Relaxed structures from a DFT study of these cases:
- solid In(hfac)3; molecular crystal, 4 formula units per primitive cell, hypothetical packing copied from the Cr analogue
- gaseous In(hfac)3; 4 formula units per primitive cell, hypothetical packing copied from the Cr analogue

They can include metastable forms, forms that only their symmetry keeps from distorting, and reference structures, such as a clean host or a free molecule. Many lattices were held, and may come from another functional.

The crystal (InC15H3O6F18), relaxed in rev-vdW-DF2 with the lattice free:
{"group": "P2_1/c", "cell": {"a": 8.781, "b": 12.977, "c": 21.115, "beta": 112.55}, "sites": [["C", "4e", 0.0276, 0.2109, 0.2511], ["C", "4e", 0.0518, 0.6392, 0.3005], ["C", "4e", 0.177, 0.7391, 0.0898], ["C", "4e", 0.1991, 0.218, 0.2836], ["C", "4e", 0.2157, 0.647, 0.6112], ["C", "4e", 0.2224, 0.0711, 0.6384], ["C", "4e", 0.2411, 0.6454, 0.3374], ["C", "4e", 0.2456, 0.5792, 0.5658], ["C", "4e", 0.2721, 0.2019, 0.841], ["C", "4e", 0.2811, 0.0255, 0.0794], ["C", "4e", 0.2834, 0.5748, 0.9263], ["C", "4e", 0.2842, 0.0938, 0.02], ["C", "4e", 0.3484, 0.5584, 0.8689], ["C", "4e", 0.409, 0.0485, 0.6625], ["C", "4e", 0.4822, 0.0641, 0.6148], ["F", "4e", 0.0538, 0.7029, 0.1075], ["F", "4e", 0.1247, 0.1191, 0.9796], ["F", "4e", 0.133, 0.7244, 0.0216], ["F", "4e", 0.1394, 0.0467, 0.5714], ["F", "4e", 0.1528, 0.6398, 0.9051], ["F", "4e", 0.1534, 0.0195, 0.6762], ["F", "4e", 0.1588, 0.1335, 0.8441], ["F", "4e", 0.2014, 0.1744, 0.6457], ["F", "4e", 0.2312, 0.0174, 0.4421], ["F", "4e", 0.282, 0.6565, 0.4062], ["F", "4e", 0.308, 0.7259, 0.3157], ["F", "4e", 0.3135, 0.558, 0.3275], ["F", "4e", 0.314, 0.6806, 0.1232], ["F", "4e", 0.3369, 0.2483, 0.4027], ["F", "4e", 0.3498, 0.0448, 0.9798], ["F", "4e", 0.3675, 0.1824, 0.0429], ["F", "4e", 0.3962, 0.1488, 0.8326], ["F", "4e", 0.3988, 0.6133, 0.9849], ["H", "4e", 0.0475, 0.7348, 0.7343], ["H", "4e", 0.2353, 0.6088, 0.516], ["H", "4e", 0.4024, 0.0839, 0.5624], ["In", "4e", 0.2669, 0.0184, 0.2221], ["O", "4e", 0.0107, 0.0666, 0.1766], ["O", "4e", 0.2163, 0.6289, 0.6708], ["O", "4e", 0.2318, 0.5401, 0.8112], ["O", "4e", 0.303, 0.0763, 0.1338], ["O", "4e", 0.3104, 0.1655, 0.2734], ["O", "4e", 0.4761, 0.0218, 0.7251]]}

A free molecule (15 C, 18 F, 3 H, 1 In and 6 O atoms), relaxed in rev-vdW-DF2:
43
pbc="F F F"
H 2.643 0.84 -3.921
H -3.12 -3.046 0.221
H 0.054 2.069 3.946
F 2.594 -2.788 -3.13
F 3.689 -1.209 -4.191
F 4.285 -1.779 -2.154
F -0.032 3.408 -3.549
F 1.91 2.972 -4.477
F 1.828 4.008 -2.541
F -2.568 -4.025 2.266
F -1.576 -2.453 3.437
F -0.384 -4.036 2.487
F -2.796 -2.171 -3.305
F -4.279 -2.685 -1.767
F -3.985 -0.589 -2.348
F 3.281 0.354 3.48
F 3.429 2.401 2.693
F 2.305 2.009 4.54
F -2.231 2.51 4.127
F -3.241 0.931 2.981
F -3.03 2.949 2.129
O 1.718 -0.976 -1.276
O 0.529 1.711 -1.488
O -0.226 -1.646 1.126
O -1.378 -0.707 -1.408
O 1.634 0.76 1.31
O -1.265 1.146 1.02
C 2.091 0.669 -3.001
C -2.282 -2.366 0.091
C 0.1 1.661 2.94
C 2.253 -0.561 -2.356
C 1.273 1.698 -2.523
C -1.295 -2.338 1.084
C -2.239 -1.584 -1.069
C 1.35 1.281 2.438
C -1.09 1.566 2.21
C 3.219 -1.596 -2.975
C 1.245 3.036 -3.293
C -1.465 -3.235 2.329
C -3.347 -1.766 -2.13
C 2.603 1.515 3.31
C -2.41 2.005 2.879
In 0.204 0.057 -0.144

A free molecule (15 C, 18 F, 3 H, 1 In and 6 O atoms), relaxed in rev-vdW-DF2:
43
pbc="F F F"
H 2.904 -3.658 -1.304
H -3.238 -0.055 2.941
H 0.018 4.111 -1.495
F 2.778 -3.478 2.338
F 4.098 -3.988 0.658
F 4.293 -2.039 1.652
F 2.232 -3.987 -3.5
F 1.603 -2.042 -4.305
F 0.096 -3.491 -3.622
F -1.503 3.146 2.76
F -0.496 1.945 4.303
F -2.683 1.88 4.113
F -2.987 -3.486 1.773
F -4.45 -1.943 2.326
F -4.049 -2.362 0.209
F 3.423 2.937 -1.969
F 2.265 4.696 -1.345
F 3.212 3.417 0.167
F -2.264 4.352 -1.892
F -3.306 2.913 -0.601
F -3.002 2.462 -2.732
O 1.713 -1.396 0.844
O 0.505 -1.398 -1.84
O -0.262 0.88 1.748
O -1.437 -1.519 0.539
O 1.606 1.307 -0.615
O -1.284 1.068 -1.053
C 2.253 -2.839 -1.012
C -2.374 -0.149 2.288
C 0.069 3.053 -1.253
C 2.366 -2.34 0.29
C 1.352 -2.343 -1.959
C -1.358 0.806 2.395
C -2.329 -1.232 1.403
C 1.32 2.504 -0.95
C -1.115 2.31 -1.285
C 3.402 -2.977 1.241
C 1.327 -2.982 -3.365
C -1.52 1.954 3.415
C -3.477 -2.264 1.434
C 2.567 3.41 -1.026
C -2.435 3.029 -1.639
In 0.169 -0.212 -0.076
